Relaxed structures: Cmcm Y3Ge4(001) on R3m MoS2(0001)

2 cells of Y3Ge4(001) on 5 of MoS2(0001), with [1-10] along [10-10]; the film is strained by +4.6% and −3.3% in the plane and −0.3% along its normal. The learned potential PET-MAD placed the film on the substrate, for up to three pairs of terminations. DFT then relaxed up to 6 Å on each side of the interface, with the rest of the substrate held and the rest of the film rigid, and the same atoms of each slab alone.

The interface (16 Ge, 20 Mo, 40 S and 12 Y atoms), relaxed in r2SCAN+rVV10:
88
Lattice="0 5.5037 0 -7.9439 -2.7519 0 0 0 50.4" pbc="T T F"
S -6.357 -1.825 6.854
S -4.768 0.927 6.854
S -1.591 0.926 6.854
S -3.18 3.678 6.854
S -0.002 3.678 6.854
Mo -6.358 0.008 8.408
Mo -3.18 0.008 8.408
Mo -0.003 0.009 8.408
Mo -4.769 2.76 8.408
Mo -1.591 2.76 8.408
S -6.357 -1.824 9.962
S -4.768 0.927 9.962
S -1.591 0.928 9.962
S -3.179 3.679 9.962
S -0.002 3.679 9.962
S -6.355 0 12.997
S -3.178 0 12.997
S 0 0 12.997
S -4.766 2.752 12.997
S -1.589 2.752 12.997
Mo -4.766 -0.917 14.551
Mo -6.355 1.835 14.551
Mo -3.178 1.835 14.551
Mo 0 1.835 14.551
Mo -1.589 4.586 14.551
S -6.355 0 16.107
S -3.178 0 16.107
S 0 0 16.107
S -4.766 2.752 16.107
S -1.589 2.752 16.107
S -4.766 -0.917 19.2
S -6.355 1.835 19.2
S -3.178 1.835 19.2
S 0 1.835 19.2
S -1.589 4.586 19.2
Mo -6.355 -1.835 20.754
Mo -4.766 0.917 20.754
Mo -1.589 0.917 20.754
Mo -3.178 3.669 20.754
Mo 0 3.669 20.754
S -4.766 -0.917 22.309
S -6.355 1.835 22.309
S -3.178 1.835 22.309
S 0 1.835 22.309
S -1.589 4.586 22.309
S -6.378 -1.819 25.346
S -4.792 0.916 25.337
S -1.609 0.896 25.345
S -3.197 3.659 25.311
S -0.001 3.67 25.355
Mo -6.353 0.008 26.911
Mo -3.226 -0.025 26.887
Mo -0.004 0.004 26.91
Mo -1.619 2.747 26.87
Mo -4.779 2.758 26.877
S -1.635 0.911 28.436
S -3.203 3.636 28.444
S -6.352 -1.831 28.469
S -4.753 0.954 28.518
S -0.038 3.66 28.474
Y -6.501 0.028 30.785
Y -2.592 1.504 31.01
Ge -7.823 -2.534 31.253
Ge -3.824 -1.181 31.251
Ge -4.459 0.351 33.143
Ge -0.443 1.745 33.145
Y -5.593 2.981 33.219
Y -1.613 4.36 33.228
Ge -7.832 -2.518 35.204
Ge -3.86 -1.147 35.201
Y -6.651 0.2 35.39
Y -2.688 1.574 35.386
Ge -5.36 2.553 36.743
Ge -1.389 3.929 36.743
Y -4.042 -0.618 38.112
Y -0.07 0.758 38.112
Ge -6.861 0.727 38.299
Ge -2.889 2.103 38.299
Y -5.134 2.102 40.238
Y -1.162 3.478 40.238
Ge -6.23 -0.788 40.331
Ge -2.258 0.588 40.331
Ge -6.85 0.743 42.267
Ge -2.878 2.119 42.267
Y -4.053 -0.653 42.479
Y -0.081 0.723 42.479
Ge -5.095 2.052 43.561
Ge -1.123 3.428 43.561

The strained slab of Cmcm Y3Ge4(001) alone (16 Ge and 12 Y atoms), relaxed in r2SCAN+rVV10:
28
Lattice="0 5.5037 0 -7.9439 -2.7519 0 0 0 25.6" pbc="T T F"
Ge -7.893 -2.475 6.602
Ge -3.921 -1.099 6.602
Y -6.633 0.171 6.625
Y -2.662 1.548 6.626
Ge -4.467 0.36 8.609
Ge -0.495 1.736 8.609
Y -5.619 3 8.67
Y -1.647 4.376 8.67
Ge -7.834 -2.541 10.664
Ge -3.862 -1.165 10.664
Y -6.67 0.176 10.831
Y -2.697 1.552 10.831
Ge -5.366 2.53 12.185
Ge -1.394 3.906 12.185
Y -4.048 -0.64 13.554
Y -0.076 0.736 13.554
Ge -6.867 0.704 13.741
Ge -2.895 2.08 13.741
Y -5.14 2.079 15.68
Y -1.168 3.455 15.68
Ge -6.235 -0.81 15.774
Ge -2.264 0.566 15.774
Ge -6.856 0.721 17.709
Ge -2.884 2.097 17.709
Y -4.059 -0.676 17.921
Y -0.087 0.7 17.921
Ge -5.1 2.029 19.003
Ge -1.129 3.405 19.003

The interface (16 Ge, 20 Mo, 40 S and 12 Y atoms), relaxed in r2SCAN+rVV10:
88
Lattice="0 5.5037 0 -7.9439 -2.7519 0 0 0 50.4" pbc="T T F"
S -6.357 -1.825 7.08
S -4.768 0.927 7.08
S -1.591 0.926 7.08
S -3.18 3.678 7.08
S -0.002 3.678 7.08
Mo -6.358 0.008 8.635
Mo -3.18 0.008 8.635
Mo -0.003 0.009 8.635
Mo -4.769 2.76 8.635
Mo -1.591 2.76 8.635
S -6.357 -1.824 10.188
S -4.768 0.927 10.188
S -1.591 0.928 10.188
S -3.179 3.679 10.188
S -0.002 3.679 10.188
S -6.355 0 13.223
S -3.178 0 13.223
S 0 0 13.223
S -4.766 2.752 13.223
S -1.589 2.752 13.223
Mo -4.766 -0.917 14.778
Mo -6.355 1.835 14.778
Mo -3.178 1.835 14.778
Mo 0 1.835 14.778
Mo -1.589 4.586 14.778
S -6.355 0 16.333
S -3.178 0 16.333
S 0 0 16.333
S -4.766 2.752 16.333
S -1.589 2.752 16.333
S -4.766 -0.917 19.426
S -6.355 1.835 19.426
S -3.178 1.835 19.426
S 0 1.835 19.426
S -1.589 4.586 19.426
Mo -6.355 -1.835 20.98
Mo -4.766 0.917 20.98
Mo -1.589 0.917 20.98
Mo -3.178 3.669 20.98
Mo 0 3.669 20.98
S -4.766 -0.917 22.535
S -6.355 1.835 22.535
S -3.178 1.835 22.535
S 0 1.835 22.535
S -1.589 4.586 22.535
S -6.351 -1.841 25.555
S -7.935 0.921 25.558
S -4.747 0.913 25.57
S -1.592 0.908 25.581
S -3.181 3.664 25.562
Mo -6.342 -0.001 27.093
Mo -3.181 -0.028 27.133
Mo -7.933 2.753 27.125
Mo -4.765 2.751 27.122
Mo -1.587 2.764 27.11
S -6.358 -1.822 28.681
S -7.935 0.915 28.694
S -4.76 0.913 28.722
S -1.58 0.933 28.689
S -3.173 3.639 28.706
Y -6.476 0.074 31.16
Y -2.572 1.423 31.312
Ge -5.34 2.843 31.343
Ge -1.459 4.201 31.26
Ge -7.698 -2.438 32.493
Ge -3.815 -0.963 32.723
Y -5.08 2.088 34.145
Y -1.082 3.501 34.086
Ge -6.283 -0.581 34.235
Ge -2.252 0.822 34.259
Y -3.985 -0.615 36.217
Y -0.013 0.761 36.217
Ge -6.874 0.878 36.216
Ge -2.901 2.254 36.216
Ge -6.235 -0.602 38.206
Ge -2.263 0.773 38.206
Y -5.081 2.119 38.393
Y -1.11 3.495 38.393
Ge -7.728 -2.445 39.77
Ge -3.756 -1.069 39.77
Y -6.404 -0.139 41.135
Y -2.432 1.237 41.135
Ge -5.241 2.584 41.323
Ge -1.269 3.96 41.323
Y -7.47 2.543 43.286
Y -3.498 3.919 43.286
Ge -4.698 1.194 43.36
Ge -0.726 2.57 43.36

The strained slab of Cmcm Y3Ge4(001) alone (16 Ge and 12 Y atoms), relaxed in r2SCAN+rVV10:
28
Lattice="0 5.5037 0 -7.9439 -2.7519 0 0 0 25.6" pbc="T T F"
Ge -5.17 2.411 6.555
Ge -1.198 3.787 6.555
Y -6.364 -0.249 7.071
Y -2.392 1.126 7.072
Ge -7.521 2.633 7.802
Ge -3.548 4.008 7.8
Y -5.074 2.119 9.699
Y -1.102 3.495 9.699
Ge -6.25 -0.585 9.959
Ge -2.278 0.791 9.959
Y -3.99 -0.589 11.871
Y -0.018 0.787 11.871
Ge -6.878 0.904 11.87
Ge -2.907 2.28 11.87
Ge -6.24 -0.576 13.86
Ge -2.268 0.8 13.86
Y -5.086 2.145 14.047
Y -1.115 3.521 14.047
Ge -7.733 -2.419 15.425
Ge -3.761 -1.043 15.425
Y -6.409 -0.112 16.789
Y -2.437 1.264 16.789
Ge -5.246 2.61 16.977
Ge -1.274 3.986 16.977
Y -7.474 2.57 18.94
Y -3.503 3.946 18.94
Ge -4.703 1.221 19.015
Ge -0.731 2.597 19.015

The interface (16 Ge, 20 Mo, 40 S and 12 Y atoms), relaxed in r2SCAN+rVV10:
88
Lattice="0 5.5037 0 -7.9439 -2.7519 0 0 0 50.4" pbc="T T F"
S -6.357 -1.825 6.988
S -4.768 0.927 6.988
S -1.591 0.926 6.988
S -3.18 3.678 6.988
S -0.002 3.678 6.988
Mo -6.358 0.008 8.543
Mo -3.18 0.008 8.543
Mo -0.003 0.009 8.543
Mo -4.769 2.76 8.543
Mo -1.591 2.76 8.543
S -6.357 -1.824 10.097
S -4.768 0.927 10.097
S -1.591 0.928 10.097
S -3.179 3.679 10.097
S -0.002 3.679 10.097
S -6.355 0 13.132
S -3.178 0 13.132
S 0 0 13.132
S -4.766 2.752 13.132
S -1.589 2.752 13.132
Mo -4.766 -0.917 14.686
Mo -6.355 1.835 14.686
Mo -3.178 1.835 14.686
Mo 0 1.835 14.686
Mo -1.589 4.586 14.686
S -6.355 0 16.241
S -3.178 0 16.241
S 0 0 16.241
S -4.766 2.752 16.241
S -1.589 2.752 16.241
S -4.766 -0.917 19.334
S -6.355 1.835 19.334
S -3.178 1.835 19.334
S 0 1.835 19.334
S -1.589 4.586 19.334
Mo -6.355 -1.835 20.888
Mo -4.766 0.917 20.888
Mo -1.589 0.917 20.888
Mo -3.178 3.669 20.888
Mo 0 3.669 20.888
S -4.766 -0.917 22.444
S -6.355 1.835 22.444
S -3.178 1.835 22.444
S 0 1.835 22.444
S -1.589 4.586 22.444
S -1.59 0.912 25.439
S -0.001 3.662 25.447
S -6.353 -1.836 25.467
S -4.777 0.928 25.464
S -3.196 3.661 25.451
Mo -6.365 -0.001 27.015
Mo -3.178 -0.002 26.987
Mo -1.599 2.749 26.994
Mo -4.774 2.756 27.032
Mo -0.002 5.497 26.998
S -1.586 0.91 28.542
S -6.381 -1.832 28.593
S -4.761 0.907 28.568
S -3.172 3.68 28.567
S -0.018 3.663 28.554
Ge -6.401 1.044 31.159
Ge -2.317 2.248 31.325
Y -7.471 -1.641 32.093
Y -3.551 -0.268 32.193
Ge -4.7 2.559 32.317
Ge -0.784 3.951 32.289
Ge -5.316 -1.502 34.336
Ge -1.329 -0.137 34.339
Y -6.438 1.122 34.436
Y -2.454 2.491 34.474
Ge -4.705 2.5 36.362
Ge -0.733 3.876 36.362
Y -7.523 -1.658 36.55
Y -3.551 -0.282 36.55
Ge -6.21 0.679 37.911
Ge -2.238 2.055 37.911
Y -4.893 2.994 39.285
Y -0.921 4.37 39.285
Ge -7.703 -1.164 39.45
Ge -3.731 0.212 39.45
Y -5.96 0.179 41.449
Y -1.988 1.555 41.449
Ge -7.084 2.826 41.493
Ge -3.112 4.202 41.493
Ge -7.655 -1.204 43.509
Ge -3.683 0.172 43.509
Y -4.916 3.023 43.498
Y -0.944 4.399 43.498

The strained slab of Cmcm Y3Ge4(001) alone (16 Ge and 12 Y atoms), relaxed in r2SCAN+rVV10:
28
Lattice="0 5.5037 0 -7.9439 -2.7519 0 0 0 25.6" pbc="T T F"
Ge -6.432 1.156 6.6
Ge -2.461 2.53 6.601
Y -7.513 -1.614 7.682
Y -3.541 -0.239 7.683
Ge -4.705 2.504 7.889
Ge -0.733 3.882 7.888
Ge -5.323 -1.517 9.805
Ge -1.35 -0.142 9.806
Y -6.436 1.111 9.946
Y -2.464 2.486 9.946
Ge -4.71 2.488 11.858
Ge -0.738 3.864 11.858
Y -7.528 -1.67 12.045
Y -3.556 -0.294 12.045
Ge -6.215 0.667 13.406
Ge -2.243 2.043 13.406
Y -4.898 2.982 14.78
Y -0.926 4.358 14.78
Ge -7.708 -1.176 14.945
Ge -3.736 0.2 14.945
Y -5.965 0.167 16.945
Y -1.993 1.543 16.945
Ge -7.089 2.814 16.988
Ge -3.117 4.19 16.988
Ge -7.661 -1.216 19.004
Ge -3.688 0.16 19.004
Y -4.921 3.011 18.993
Y -0.949 4.387 18.993
